Relaxed crystal structures

InAl3Sb4 (I-42m), relaxed in r2SCAN:
{"group": "I-42m", "cell": {"a": 6.275, "c": 12.494}, "sites": [["In", "2a", 0, 0, 0], ["Al", "2b", 0, 0, 0.5], ["Al", "4d", 0, 0.5, 0.25], ["Sb", "8i", 0.2605, 0.2605, 0.1293]]}

InGaAl2Sb4 (I-42m), relaxed in r2SCAN:
{"group": "I-42m", "cell": {"a": 6.273, "c": 12.439}, "sites": [["In", "2a", 0, 0, 0], ["Ga", "2b", 0, 0, 0.5], ["Al", "4d", 0, 0.5, 0.25], ["Sb", "8i", 0.2614, 0.2614, 0.129]]}

InAl3Sb4 (Pmn21), relaxed in r2SCAN:
{"group": "Pmn2_1", "cell": {"a": 8.832, "b": 7.649, "c": 7.28}, "sites": [["In", "2a", 0, 0.8342, 0], ["Al", "2a", 0, 0.1708, 0.499], ["Al", "4b", 0.2506, 0.3348, -0.0016], ["Sb", "2a", 0, 0.837, 0.3896], ["Sb", "2a", 0, 0.1819, 0.8673], ["Sb", "4b", 0.2402, 0.3395, 0.3668]]}

K2NaInSb2 (Ibam), relaxed in r2SCAN:
{"group": "Ibam", "cell": {"a": 7.107, "b": 16.189, "c": 7.213}, "sites": [["In", "4a", 0, 0, 0.25], ["Na", "4b", 0.5, 0, 0.25], ["Sb", "8j", 0.2206, 0.1043, 0], ["K", "8j", 0.2398, 0.3287, 0]]}

InAl2Sb3 (Cmc21), relaxed in r2SCAN:
{"group": "Cmc2_1", "cell": {"a": 13.306, "b": 7.689, "c": 7.313}, "sites": [["In", "4a", 0, 0.3291, 0], ["Al", "8b", 0.1688, 0.8357, -0.0011], ["Sb", "4a", 0, 0.3183, 0.3874], ["Sb", "8b", 0.1743, 0.8407, 0.366]]}

InAl3Sb4 (Pmc21), relaxed in r2SCAN:
{"group": "Pmc2_1", "cell": {"a": 4.412, "b": 15.312, "c": 7.282}, "sites": [["In", "2a", 0, 0.168, 0], ["Al", "2a", 0, 0.6636, -0.003], ["Al", "2b", 0.5, 0.4204, -0.0039], ["Al", "2b", 0.5, 0.914, -0.0013], ["Sb", "2a", 0, 0.1699, 0.3881], ["Sb", "2a", 0, 0.6582, 0.3667], ["Sb", "2b", 0.5, 0.4156, 0.3673], ["Sb", "2b", 0.5, 0.9244, 0.3639]]}

InAl3Sb3As (Pmc21), relaxed in r2SCAN:
{"group": "Pmc2_1", "cell": {"a": 4.324, "b": 15.048, "c": 7.117}, "sites": [["In", "2a", 0, 0.1726, -0.005], ["Al", "2a", 0, 0.6506, -0.0113], ["Al", "2b", 0.5, 0.4299, 0.0145], ["Al", "2b", 0.5, 0.9093, -0.0044], ["Sb", "2a", 0, 0.179, 0.3879], ["Sb", "2a", 0, 0.6493, 0.3696], ["As", "2b", 0.5, 0.4193, 0.3711], ["Sb", "2b", 0.5, 0.9256, 0.3635]]}

InAl3Sb4 (P3m1), relaxed in r2SCAN:
{"group": "P3m1", "cell": {"a": 4.418, "c": 14.582}, "sites": [["In", "1b", "1/3", "2/3", 0], ["Sb", "1b", "1/3", "2/3", 0.1941], ["Al", "1c", "2/3", "1/3", 0.2534], ["Sb", "1c", "2/3", "1/3", 0.4379], ["Al", "1b", "1/3", "2/3", 0.4982], ["Sb", "1b", "1/3", "2/3", 0.6825], ["Al", "1c", "2/3", "1/3", 0.7424], ["Sb", "1c", "2/3", "1/3", 0.9255]]}

InAl2Sb3 (Cmc21), relaxed in r2SCAN:
{"group": "Cmc2_1", "cell": {"a": 4.434, "b": 23.079, "c": 7.317}, "sites": [["In", "4a", 0, 0.1117, 0], ["Al", "4a", 0, 0.4436, -0.0014], ["Al", "4a", 0, 0.778, -0.0021], ["Sb", "4a", 0, 0.1116, 0.3876], ["Sb", "4a", 0, 0.4492, 0.3635], ["Sb", "4a", 0, 0.773, 0.366]]}
